Relaxed structures from a DFT study of Ag on In's site in free-standing monolayer InSe

They can include metastable forms and reference structures, such as a clean host or a free molecule. Learned potentials proposed many of the starting structures, and made any amorphous part.

A slab (AgIn71Se72, charge +2), relaxed in HSE06:
144
Lattice="24.2335 0 0 -12.1167 20.9868 0 0 0 21" pbc="T T F"
Se 10.219 19.612 7.214
Se 8.011 16.151 7.345
Se 5.739 19.684 7.358
Se 12.296 16.201 7.541
Se 3.922 16.223 7.551
Se 1.959 12.738 7.739
Se 6.012 12.728 7.661
Se 10.123 12.751 7.659
Se 14.2 12.753 7.727
Se -0.063 16.297 7.725
Se 1.941 19.836 7.668
Se 12.081 2.347 7.799
Se 16.178 2.427 7.784
Se 10.075 5.813 7.818
Se 14.147 5.837 7.833
Se 3.992 9.243 7.82
Se 8.056 9.268 7.764
Se 12.131 9.288 7.759
Se 16.194 9.273 7.819
Se -6.03 12.782 7.79
Se -2.043 12.771 7.808
Se -8.058 16.324 7.806
Se -4.077 16.323 7.819
Se -2.091 19.829 7.8
In 8.001 20.639 7.802
Se 8.009 2.329 7.877
Se 18.23 5.741 7.946
Se 6.008 5.78 7.887
Se -4.025 9.235 7.908
Se -0.034 9.224 7.902
Se -6.175 19.846 7.933
Se 3.937 2.307 8.051
Se -2.059 5.672 8.084
Se 1.952 5.704 8.064
Se -0.111 2.277 8.232
Se -10.234 19.837 8.16
In 10.099 17.194 8.517
In 6.023 17.294 8.66
In 8.059 13.899 8.831
In 16.028 0.052 8.908
In 4 13.921 8.906
In 12.153 13.909 8.91
In 1.981 17.469 8.895
In 12.058 -0.002 9.021
In 6.036 10.435 9.008
In 10.091 10.443 8.981
In 14.146 10.449 9.028
In -8.051 13.958 9.02
In -0.018 13.969 9.01
In -2.044 17.484 9.039
In 11.78 20.822 9.028
In 10.052 3.497 9.088
In 14.065 3.517 9.069
In 8.053 6.97 9.082
In 12.09 6.991 9.062
In 16.155 6.988 9.118
In 2.003 10.449 9.081
In -6.048 10.478 9.09
In -2.023 10.475 9.129
In -4.04 13.98 9.063
In 14.136 17.346 9.119
In -6.069 17.482 9.13
In -4.086 20.982 9.123
Se 20.143 1.813 9.203
In 6.031 3.488 9.203
In 4.026 6.966 9.171
In -0.021 6.973 9.275
In 20.182 6.974 9.265
In 4.032 0.016 9.364
In 17.872 3.599 9.395
In 2.048 3.459 9.469
In -1.824 3.617 9.678
In 10.186 17.367 11.293
Se 10.509 20.222 11.325
In 6.143 17.49 11.437
In 20.312 0.489 11.563
In 8.114 14.039 11.641
In 16.161 0.086 11.699
In 4.081 14.042 11.704
In 12.125 14.016 11.717
In 2.061 17.516 11.691
In 12.148 0.009 11.823
In 6.088 10.537 11.808
In 10.095 10.502 11.782
In 14.115 10.518 11.827
In -8.052 13.992 11.819
In 0.032 14.027 11.809
In -1.985 17.501 11.839
In 8.115 -0.002 11.924
In 10.086 3.509 11.889
In 14.109 3.519 11.881
In 8.078 7.011 11.884
In 12.094 7.018 11.863
In 16.132 7.048 11.928
In -6.064 10.537 11.888
In -1.998 10.551 11.928
In 2.062 10.556 11.88
In -4.019 14.01 11.864
In -10.04 17.499 11.909
In -6.032 17.489 11.933
In 6.061 3.506 12.006
In 4.078 7.06 11.967
In -4.047 7.082 12.062
In 0.026 7.09 12.082
In 18.094 3.633 12.183
In -8.054 20.959 12.158
In 2.011 3.53 12.284
In -1.868 3.686 12.469
Se 6.335 19.941 12.515
Se 8.182 16.498 12.748
Ag 0.301 0.264 12.938
Se 4.192 16.447 12.854
Se 11.985 16.406 12.916
Se 6.123 12.938 12.962
Se 10.084 12.889 12.952
Se 14.1 12.877 13.035
Se 0.1 16.372 13.032
Se 2.133 19.825 12.986
Se 12.122 2.319 13.112
Se 10.103 5.846 13.135
Se 14.114 5.842 13.133
Se 4.096 9.435 13.143
Se 8.092 9.38 13.081
Se 12.097 9.366 13.086
Se 16.124 9.39 13.133
Se -6.052 12.86 13.122
Se -1.971 12.901 13.124
Se 2.101 12.933 13.05
Se -8.054 16.264 13.137
Se -3.977 16.328 13.127
Se -1.936 19.818 13.114
Se 8.117 2.328 13.187
Se 16.09 2.27 13.179
Se 6.092 5.871 13.204
Se -4.048 9.444 13.207
Se 0.048 9.468 13.213
Se -5.942 19.786 13.24
Se 20.186 2.389 13.301
Se 2.082 5.976 13.31
Se 18.126 5.961 13.332
Se 4.109 2.338 13.363
Se -9.923 19.631 13.375
Se -2.035 6.09 13.453
Se 0.064 2.642 13.786

A slab (AgIn71Se72, charge +1, net moment 1 μB), relaxed in HSE06:
144
Lattice="24.2335 0 0 -12.1167 20.9868 0 0 0 21" pbc="T T F"
In 20.109 0.025 7.116
Se 10.24 19.571 7.253
Se 8.004 16.135 7.458
Se 5.739 19.677 7.459
Se 3.931 16.22 7.686
Se 12.293 16.188 7.677
Se 6.012 12.723 7.798
Se 10.122 12.742 7.793
Se 1.923 19.836 7.795
Se 12.087 2.344 7.937
Se 16.197 2.426 7.913
Se 8.058 9.264 7.903
Se 12.133 9.282 7.902
Se 1.96 12.735 7.877
Se 14.202 12.743 7.866
Se -6.031 12.777 7.932
Se -2.042 12.766 7.947
Se -8.053 16.316 7.936
Se -0.065 16.291 7.859
Se -2.096 19.825 7.939
Se 8.012 2.324 8.018
Se 6.008 5.777 8.024
Se 10.077 5.809 7.956
Se 14.152 5.828 7.974
Se -4.027 9.235 8.044
Se -0.036 9.217 8.04
Se 3.991 9.239 7.959
Se 16.196 9.26 7.964
Se -4.075 16.316 7.958
Se 18.238 5.731 8.081
Se -6.173 19.84 8.065
Se 3.937 2.303 8.173
Se -2.065 5.674 8.205
Se 1.948 5.7 8.186
Se -0.122 2.275 8.331
Se -10.22 19.842 8.258
In 10.078 17.268 8.584
In 6.047 17.375 8.745
In 16.094 0.011 8.975
In 4.004 13.936 9.037
In 8.06 13.919 8.954
In 12.149 13.916 9.037
In 1.994 17.472 9.01
In 11.719 20.788 9.036
In 6.035 10.438 9.142
In 10.092 10.445 9.119
In -0.015 13.969 9.144
Se 20.16 1.837 9.214
In 10.061 3.489 9.223
In 14.098 3.494 9.197
In 8.054 6.966 9.218
In 12.099 6.981 9.2
In 2 10.447 9.215
In 14.15 10.444 9.168
In 18.184 10.471 9.23
In -8.057 13.959 9.155
In -4.04 13.976 9.201
In 14.127 17.364 9.224
In -2.04 17.48 9.175
In -0.051 20.977 9.152
In 6.021 3.478 9.331
In 4.014 6.956 9.299
In 16.172 6.964 9.256
In -2.023 10.468 9.265
In -6.073 17.478 9.26
In -4.09 20.973 9.26
In -0.033 6.951 9.403
In 20.184 6.966 9.394
In 4.011 0.004 9.481
In 17.966 3.543 9.504
In 2.014 3.435 9.574
In -1.915 3.558 9.754
In 10.172 17.386 11.362
Se 10.509 20.232 11.384
In 20.297 0.502 11.532
In 6.154 17.511 11.524
In 16.174 0.08 11.771
In 12.121 14.022 11.84
In 4.085 14.05 11.833
In 8.116 14.057 11.761
In 2.07 17.518 11.806
In 6.088 10.541 11.94
In 10.095 10.508 11.918
In 0.036 14.026 11.943
In 12.152 0.005 11.951
In 10.09 3.502 12.023
In 14.125 3.502 12.006
In 8.079 7.008 12.019
In 12.101 7.009 12
In -6.063 10.53 12.026
In 14.117 10.518 11.966
In 2.06 10.554 12.013
In -8.059 13.994 11.954
In -4.02 14.007 12.001
In -10.05 17.51 12.017
In -1.982 17.498 11.974
In 6.054 3.498 12.133
In 16.145 7.032 12.063
In 4.071 7.053 12.094
In -2 10.544 12.063
In -6.038 17.487 12.063
In -4.006 20.979 12.059
In -4.046 7.065 12.193
In 0.016 7.073 12.208
In 18.106 3.613 12.288
In -8.065 20.955 12.273
In 1.997 3.517 12.387
In -1.876 3.662 12.538
Se 6.357 19.961 12.594
Se 8.186 16.511 12.855
Ag 0.265 0.258 12.998
Se 11.97 16.42 13.008
Se 4.205 16.458 12.964
Se 6.127 12.941 13.089
Se 10.081 12.894 13.082
Se 2.146 19.828 13.093
Se 12.126 2.316 13.243
Se 8.092 9.377 13.213
Se 12.097 9.361 13.218
Se 2.104 12.931 13.182
Se 14.095 12.878 13.169
Se 0.107 16.373 13.16
Se -1.936 19.816 13.248
Se 16.098 2.25 13.291
Se 8.114 2.326 13.318
Se 10.103 5.841 13.268
Se 14.119 5.83 13.263
Se 6.089 5.866 13.331
Se -4.048 9.434 13.341
Se 4.096 9.429 13.271
Se 16.125 9.381 13.267
Se 0.047 9.455 13.341
Se -6.055 12.858 13.256
Se -1.97 12.897 13.256
Se -8.065 16.27 13.263
Se -3.979 16.327 13.26
Se 20.195 2.342 13.371
Se 2.078 5.961 13.431
Se -5.953 19.784 13.37
Se 4.098 2.334 13.481
Se 18.133 5.942 13.465
Se -9.943 19.641 13.487
Se -2.036 6.062 13.572
Se 0.054 2.632 13.884

A slab (AgIn71Se72, charge +1, net moment 1 μB), relaxed in HSE06:
144
Lattice="24.2335 0 0 -12.1167 20.9868 0 0 0 21" pbc="T T F"
Se 7.989 16.199 7.485
Se 10.024 19.727 7.483
Se 3.966 16.276 7.647
Se 12.244 16.252 7.614
Se 5.915 19.78 7.587
Se 16.126 2.362 7.718
Se 6.026 12.76 7.71
Se 10.108 12.78 7.699
Se 14.172 12.796 7.738
Se 1.951 19.823 7.712
Se 12.074 2.336 7.782
Se 20.22 2.451 7.814
Se 10.071 5.812 7.801
Se 14.125 5.837 7.766
Se 18.179 5.863 7.762
Se -4.024 9.327 7.786
Se 0 9.284 7.839
Se 4.013 9.268 7.814
Se 8.061 9.284 7.772
Se 12.119 9.306 7.752
Se 16.165 9.324 7.761
Se -6.041 12.825 7.769
Se -2.027 12.816 7.788
Se 1.99 12.785 7.757
Se -8.066 16.338 7.823
Se -4.072 16.342 7.824
Se -0.042 16.317 7.757
Se -2.082 19.828 7.814
Se 8.019 2.325 7.87
Se -1.996 5.822 7.872
Se 6.023 5.782 7.871
Se -6.166 19.845 7.939
Se 3.966 2.295 8.012
Se 1.985 5.723 7.966
Se -0.038 2.213 8.195
Se -10.221 19.835 8.174
In 10.064 17.308 8.622
In 7.987 20.952 8.595
In 6.03 17.406 8.809
In 16.074 0.018 8.934
In 8.061 13.939 8.904
In 12.13 13.949 8.943
In 12.075 0.002 9.028
In 14.098 3.509 9.011
In 18.099 3.549 9.006
In 12.1 6.988 9.029
In 16.142 7.006 9.023
In -6.055 10.495 9.023
In 6.045 10.455 9.023
In 10.091 10.461 8.994
In 14.137 10.475 9.009
In -8.062 13.972 9.023
In -4.038 13.993 9.049
In -0.005 13.986 9.022
In 4.021 13.962 8.958
In 1.995 17.482 8.961
In 10.067 3.494 9.073
In -4.048 7.017 9.059
In 4.025 6.969 9.129
In 8.061 6.975 9.071
In -2.016 10.493 9.06
In 2.018 10.479 9.063
In 14.129 17.367 9.135
In -6.069 17.487 9.135
In -2.035 17.49 9.056
In 11.786 20.783 9.107
In -4.078 20.984 9.122
In 6.034 3.484 9.181
In -2.044 3.575 9.23
In 0.004 6.997 9.168
In 4.025 0.018 9.347
In 2.042 3.474 9.374
In 10.222 17.373 11.395
In 20.24 0.131 11.461
Se 10.685 20.172 11.521
In 6.114 17.473 11.602
In 16.185 0.029 11.731
In 8.124 14.041 11.71
In 12.157 0.005 11.829
In 14.127 3.508 11.812
In 18.134 3.549 11.803
In 12.113 7.001 11.83
In 16.147 7.008 11.824
In -6.055 10.506 11.822
In 6.091 10.534 11.821
In 10.102 10.494 11.793
In 14.132 10.493 11.808
In -8.047 13.968 11.822
In -4.019 13.995 11.849
In 0.028 14.01 11.822
In 4.071 14.018 11.757
In 12.131 13.988 11.75
In 2.06 17.501 11.759
In 8.122 -0.002 11.921
In 10.1 3.502 11.874
In 8.085 7.003 11.871
In -4.05 7.051 11.857
In 4.071 7.051 11.927
In -2.008 10.521 11.861
In 2.047 10.531 11.862
In -10.04 17.444 11.926
In -6.029 17.479 11.936
In -1.985 17.493 11.855
In 6.059 3.499 11.984
In -1.962 3.611 12.023
In 0.017 7.049 11.969
In -8.042 20.959 12.139
In 2.024 3.558 12.17
Se 6.245 19.844 12.782
Se 8.205 16.469 12.851
Ag 0.469 0.301 13.034
Se 16.165 2.317 13.042
Se 20.181 2.262 12.951
Se 14.122 12.838 13.045
Se 6.121 12.913 13.009
Se 10.098 12.858 12.999
Se 4.14 16.382 12.963
Se 12.027 16.351 12.989
Se 2.112 19.825 13.028
Se 12.145 2.329 13.092
Se 10.115 5.841 13.113
Se 14.14 5.829 13.076
Se 18.169 5.839 13.092
Se 12.114 9.341 13.068
Se 16.152 9.339 13.071
Se -4.047 9.371 13.107
Se 0.019 9.41 13.149
Se 4.086 9.413 13.125
Se 8.097 9.361 13.085
Se -6.041 12.817 13.094
Se -1.985 12.856 13.098
Se 2.075 12.887 13.069
Se -3.981 16.308 13.13
Se 0.074 16.346 13.065
Se -1.94 19.818 13.12
Se 8.118 2.332 13.175
Se 6.085 5.866 13.176
Se -2.069 5.958 13.205
Se -8.034 16.24 13.153
Se -5.941 19.784 13.238
Se 4.081 2.347 13.329
Se 2.065 5.972 13.255
Se -9.864 19.582 13.412
Se -0.045 2.699 13.517

A slab (AgIn71Se72), relaxed in HSE06:
144
Lattice="24.2335 0 0 -12.1167 20.9868 0 0 0 21" pbc="T T F"
Se 4.04 2.333 7.808
Se 8.078 2.333 7.765
Se 12.117 2.332 7.753
Se 16.156 2.333 7.765
Se 20.193 2.333 7.808
Se 0 2.499 7.808
Se -2.02 5.818 7.81
Se 2.02 5.818 7.81
Se 6.059 5.83 7.765
Se 10.098 5.83 7.751
Se 14.136 5.83 7.751
Se 18.175 5.829 7.765
Se -4.036 9.331 7.754
Se 0 9.315 7.776
Se 4.036 9.331 7.753
Se 8.077 9.328 7.753
Se 12.117 9.327 7.751
Se 16.156 9.328 7.753
Se -6.055 12.826 7.754
Se -2.02 12.826 7.763
Se 2.02 12.826 7.763
Se 6.055 12.826 7.753
Se 10.098 12.825 7.765
Se 14.135 12.825 7.765
Se -8.089 16.329 7.81
Se -4.05 16.33 7.777
Se 0 16.324 7.763
Se 4.05 16.33 7.776
Se 8.089 16.329 7.81
Se 12.117 16.322 7.808
Se -9.952 19.737 7.81
Se 9.953 19.738 7.808
Se -6.068 19.828 7.81
Se -2.018 19.818 7.754
Se 2.018 19.818 7.753
Se 6.068 19.828 7.81
In 0 0.001 8.114
In 8.1 0.003 9.028
In 12.117 -0.001 9.009
In 16.133 0.004 9.028
In 6.084 3.513 9.041
In 10.103 3.502 9.011
In 14.131 3.502 9.011
In 18.15 3.513 9.041
In 4.053 7.014 9.028
In 8.084 6.999 9.011
In 12.117 6.996 9.006
In 16.15 6.999 9.011
In 20.181 7.014 9.028
In -6.058 10.494 9.009
In -2.02 10.494 9.02
In 2.02 10.494 9.02
In 6.058 10.494 9.008
In 10.098 10.487 9.011
In 14.135 10.487 9.011
In -4.039 13.991 9.02
In 0 13.992 9.017
In 4.039 13.991 9.02
In 8.069 13.971 9.028
In 12.117 13.962 9.041
In 16.164 13.971 9.028
In -2.019 17.49 9.02
In 2.019 17.49 9.02
In 0 6.999 9.064
In -6.056 17.488 9.064
In 6.056 17.488 9.064
In 4.125 0.062 9.156
In 20.109 0.062 9.156
In 2.116 3.541 9.156
In 22.118 3.541 9.156
In 10.108 17.384 9.156
In 14.125 17.384 9.157
In 8.104 0 11.825
In 12.117 0 11.807
In 16.129 0 11.824
In 6.06 3.499 11.842
In 10.101 3.503 11.81
In 14.133 3.503 11.81
In 18.174 3.499 11.842
In -4.052 7.019 11.824
In 4.052 7.019 11.824
In 8.083 6.997 11.81
In 12.117 6.996 11.805
In 16.15 6.997 11.81
In -6.058 10.494 11.807
In -2.022 10.498 11.82
In 2.022 10.498 11.819
In 6.058 10.494 11.807
In 10.099 10.488 11.81
In 14.134 10.488 11.81
In -8.064 13.969 11.825
In -4.037 13.987 11.82
In 0 13.992 11.816
In 4.037 13.987 11.819
In 8.064 13.969 11.824
In 12.117 13.989 11.843
In -2.014 17.49 11.82
In 2.014 17.49 11.819
In 0 7.007 11.862
In -6.049 17.484 11.863
In 6.049 17.484 11.862
In -1.996 3.504 11.951
In 1.996 3.504 11.951
In -10.081 17.506 11.952
In 10.08 17.506 11.952
In -8.084 20.964 11.952
In 8.084 20.964 11.951
Ag -0.002 0 12.84
Se 4.066 2.348 13.131
Se 8.094 2.336 13.073
Se 12.117 2.333 13.06
Se 16.14 2.336 13.073
Se 20.168 2.348 13.131
Se 6.07 5.842 13.073
Se 10.102 5.833 13.063
Se 14.131 5.833 13.063
Se 18.164 5.842 13.073
Se -2.05 5.894 13.103
Se 2.05 5.894 13.103
Se -4.047 9.347 13.075
Se 4.047 9.347 13.075
Se 8.078 9.327 13.06
Se 12.117 9.322 13.063
Se 16.155 9.327 13.06
Se 0 9.353 13.082
Se -6.046 12.809 13.075
Se -2.016 12.827 13.071
Se 2.016 12.827 13.071
Se 6.046 12.809 13.075
Se 10.092 12.81 13.073
Se 14.141 12.81 13.073
Se -8.037 16.265 13.104
Se -4.017 16.311 13.082
Se 0 16.32 13.071
Se 4.017 16.311 13.082
Se 8.037 16.264 13.103
Se 12.117 16.292 13.131
Se -5.987 19.816 13.104
Se -1.999 19.819 13.076
Se 1.999 19.819 13.075
Se 5.987 19.816 13.103
Se 0 2.53 13.248
Se -9.926 19.723 13.247
Se 9.924 19.721 13.249

A slab (AgIn71Se72), relaxed in HSE06:
144
Lattice="24.2335 0 0 -12.1167 20.9868 0 0 0 21" pbc="T T F"
Se 7.979 16.206 7.481
Se 5.908 19.793 7.48
Se 9.976 19.751 7.532
Se 20.212 2.463 7.645
Se 12.24 16.273 7.649
Se 16.129 2.354 7.709
Se 6.023 12.758 7.706
Se 10.103 12.791 7.711
Se 3.968 16.282 7.653
Se 1.943 19.823 7.705
Se 12.067 2.335 7.773
Se 10.064 5.811 7.8
Se 14.118 5.836 7.754
Se 18.17 5.862 7.751
Se -4.032 9.33 7.778
Se -0.007 9.275 7.839
Se 4.005 9.259 7.815
Se 8.056 9.283 7.774
Se 12.113 9.31 7.755
Se 16.156 9.328 7.76
Se -6.054 12.831 7.78
Se -2.037 12.815 7.792
Se 1.983 12.782 7.755
Se 14.162 12.805 7.754
Se -4.089 16.344 7.841
Se -0.056 16.313 7.755
Se -2.096 19.825 7.815
Se 8.007 2.322 7.878
Se -2.001 5.805 7.864
Se 6.014 5.773 7.878
Se -8.092 16.352 7.868
Se 3.947 2.278 8.042
Se 1.976 5.703 7.971
Se -6.191 19.846 7.975
Se -0.063 2.168 8.237
Se -10.271 19.848 8.241
In 20.029 0.028 8.644
In 10.038 17.331 8.646
In 6.035 17.475 8.784
In 8.049 13.962 8.906
In 3.998 20.976 8.903
In 12.074 -0.001 9.018
In 14.11 3.499 8.992
In 18.162 3.512 8.959
In 12.099 6.986 9.023
In 16.142 6.999 9.011
In 20.185 7.005 9.04
In -6.06 10.492 9.022
In 6.036 10.456 9.018
In 10.085 10.47 8.994
In 14.132 10.479 9.013
In -0.011 13.985 9.02
In 4.019 13.967 8.95
In 12.122 13.972 8.961
In 16.159 13.978 9.044
In 1.989 17.484 8.95
In 10.064 3.488 9.07
In 4.008 6.956 9.131
In 8.053 6.972 9.07
In -2.023 10.486 9.056
In 2.008 10.473 9.059
In -4.047 13.991 9.058
In -2.043 17.489 9.06
In -4.089 20.98 9.133
In 6.015 3.472 9.192
In 22.11 3.522 9.197
In -0.013 6.975 9.164
In 14.105 17.387 9.203
In -6.083 17.488 9.167
In 11.708 20.753 9.213
In 3.988 0.008 9.396
In 2.001 3.45 9.393
In 20.178 0.137 11.413
In 10.208 17.408 11.415
In 6.118 17.523 11.586
Se 10.636 20.133 11.607
In 4.068 14.019 11.747
In 8.115 14.06 11.71
In 2.058 17.501 11.747
In 4.116 20.984 11.708
In 12.167 0.002 11.815
In 14.143 3.496 11.79
In 18.198 3.499 11.766
In -4.044 7.029 11.837
In 12.117 6.996 11.823
In 16.153 6.993 11.809
In -6.055 10.495 11.82
In 6.085 10.535 11.816
In 10.099 10.5 11.792
In 14.133 10.492 11.811
In -8.051 13.969 11.84
In 0.025 14.006 11.819
In 12.129 14.01 11.767
In 10.105 3.498 11.869
In 4.06 7.045 11.927
In 8.082 7.002 11.869
In -2.013 10.508 11.856
In 2.039 10.523 11.858
In -4.022 13.989 11.857
In -1.984 17.491 11.859
In -3.985 20.981 11.928
In -1.994 3.538 11.994
In 6.051 3.494 11.994
In 0.005 7.023 11.964
In -10.05 17.491 12
In -6.033 17.479 11.967
In 2.002 3.542 12.187
In -8.048 20.95 12.189
Se 4.142 16.383 12.934
Se 8.182 16.471 12.851
Se 6.238 19.838 12.85
Se 20.17 2.225 13.015
Se 16.183 2.306 12.992
Se 6.114 12.91 13.003
Se 10.088 12.861 12.995
Se 12.011 16.355 13.017
Se 2.121 19.827 13.002
Ag 0.476 0.275 13.081
Se 12.154 2.327 13.078
Se 10.115 5.84 13.107
Se 14.142 5.819 13.062
Se 18.171 5.809 13.052
Se 12.11 9.337 13.063
Se 16.152 9.324 13.065
Se -4.049 9.353 13.098
Se 0.013 9.395 13.139
Se 4.082 9.412 13.12
Se 8.092 9.361 13.079
Se -6.04 12.803 13.1
Se -1.984 12.845 13.096
Se 14.116 12.831 13.055
Se 2.072 12.881 13.062
Se -3.973 16.3 13.141
Se 0.076 16.341 13.062
Se -1.924 19.816 13.12
Se 8.125 2.334 13.176
Se -2.077 5.917 13.175
Se 6.083 5.869 13.176
Se -8.031 16.229 13.178
Se 4.082 2.357 13.349
Se 2.062 5.972 13.256
Se -5.914 19.786 13.258
Se -0.061 2.697 13.516
Se -9.812 19.587 13.52

A slab (AgIn71Se72, charge -1, net moment 1 μB), relaxed in HSE06:
144
Lattice="24.2335 0 0 -12.1167 20.9868 0 0 0 21" pbc="T T F"
Se 8.071 2.33 7.826
Se 12.118 2.332 7.817
Se 16.163 2.33 7.829
Se -2.014 5.822 7.845
Se 2.015 5.823 7.846
Se 6.053 5.825 7.827
Se 10.096 5.829 7.816
Se 14.138 5.829 7.816
Se 18.181 5.824 7.828
Se -4.036 9.327 7.82
Se 0.001 9.318 7.838
Se 4.037 9.327 7.822
Se 8.078 9.328 7.818
Se 12.117 9.329 7.816
Se 16.156 9.327 7.817
Se -6.058 12.828 7.82
Se -2.019 12.825 7.825
Se 2.02 12.825 7.826
Se 6.059 12.828 7.822
Se 10.1 12.833 7.829
Se 14.135 12.833 7.828
Se -8.082 16.331 7.848
Se -4.047 16.328 7.837
Se 0.001 16.323 7.825
Se 4.048 16.328 7.837
Se 8.083 16.331 7.845
Se -6.067 19.82 7.845
Se -2.021 19.819 7.82
Se 2.022 19.82 7.821
Se 6.068 19.821 7.846
Se 4.026 2.324 7.86
Se 20.208 2.324 7.863
Se 12.118 16.338 7.865
Se 0 2.316 7.968
Se -10.111 19.828 7.969
Se 10.112 19.829 7.968
In 6.047 3.491 9.09
In 10.093 3.495 9.07
In 14.141 3.495 9.071
In 18.187 3.492 9.094
In -4.032 6.995 9.083
In 0.001 6.985 9.11
In 4.034 6.994 9.084
In 8.073 6.993 9.071
In 12.117 6.996 9.067
In 16.161 6.994 9.071
In -6.055 10.495 9.069
In -2.02 10.491 9.08
In 2.021 10.491 9.081
In 6.057 10.495 9.072
In 10.098 10.499 9.071
In 14.137 10.499 9.07
In -8.076 13.996 9.085
In -4.041 13.992 9.079
In 0 13.991 9.078
In 4.042 13.993 9.08
In 8.077 13.997 9.085
In 12.118 14.003 9.094
In -6.066 17.495 9.11
In -2.02 17.491 9.079
In 2.022 17.49 9.079
In 6.068 17.494 9.108
In -4.042 20.983 9.082
In 0 20.985 9.07
In 4.044 20.982 9.085
In 4.06 0.009 9.164
In 20.175 0.008 9.165
In 2.038 3.511 9.164
In 22.197 3.512 9.164
In 10.094 17.467 9.165
In 14.14 17.467 9.168
In 0 0 9.306
In 12.116 -0.001 11.868
In 6.039 3.487 11.889
In 10.095 3.497 11.867
In 14.138 3.496 11.869
In 18.193 3.486 11.893
In -4.034 7.002 11.882
In 0 6.99 11.913
In 4.033 7.002 11.883
In 8.075 6.994 11.868
In 12.116 6.995 11.865
In 16.158 6.994 11.869
In -6.058 10.494 11.867
In -2.021 10.495 11.878
In 2.021 10.495 11.88
In 6.057 10.494 11.87
In 10.097 10.496 11.869
In 14.136 10.496 11.868
In -8.07 13.994 11.883
In -4.039 13.99 11.878
In 0 13.991 11.877
In 4.038 13.989 11.879
In 8.069 13.992 11.883
In 12.116 14.014 11.893
In -6.065 17.492 11.913
In -2.018 17.489 11.878
In 2.017 17.49 11.878
In 6.063 17.492 11.911
In -4.037 20.979 11.881
In 4.035 20.979 11.884
In -1.992 3.497 11.957
In 1.99 3.497 11.957
In -10.085 17.512 11.961
In 10.085 17.513 11.958
In -8.094 20.962 11.957
In 8.092 20.963 11.958
Ag -0.001 -0.002 12.117
Se 8.086 2.333 13.124
Se 12.116 2.333 13.12
Se 16.147 2.333 13.128
Se 6.063 5.836 13.125
Se 10.099 5.831 13.12
Se 14.134 5.831 13.12
Se 18.17 5.836 13.126
Se -4.046 9.34 13.129
Se 0 9.345 13.135
Se 4.045 9.34 13.131
Se 8.079 9.326 13.121
Se 12.117 9.325 13.12
Se 16.155 9.327 13.12
Se -6.051 12.813 13.13
Se -2.017 12.827 13.131
Se 2.017 12.827 13.131
Se 6.05 12.813 13.132
Se 10.094 12.817 13.127
Se 14.139 12.817 13.126
Se -4.024 16.315 13.135
Se 0 16.32 13.13
Se 4.023 16.315 13.134
Se -2.006 19.82 13.129
Se 2.004 19.82 13.131
Se 4.051 2.339 13.171
Se 20.181 2.339 13.175
Se -0.001 2.411 13.182
Se -2.039 5.876 13.167
Se 2.038 5.876 13.168
Se -8.047 16.283 13.17
Se 8.046 16.283 13.167
Se 12.116 16.307 13.177
Se -10.028 19.781 13.184
Se -6.009 19.815 13.167
Se 6.008 19.814 13.167
Se 10.026 19.78 13.184
